Relaxed crystal structures

Cr7Se8 (C2/m), relaxed in r2SCAN:
{"group": "C2/m", "cell": {"a": 12.221, "b": 7.474, "c": 8.829, "beta": 133.06}, "sites": [["Cr", "2a", 0, 0, 0], ["Cr", "4f", 0.25, 0.25, 0.5], ["Cr", "4h", 0, 0.2678, 0.5], ["Cr", "4i", 0.2647, 0, 0.0073], ["Se", "4i", 0.0349, 0, 0.3317], ["Se", "4i", 0.4522, 0, 0.6666], ["Se", "8j", 0.2162, 0.2428, 0.1693]]}
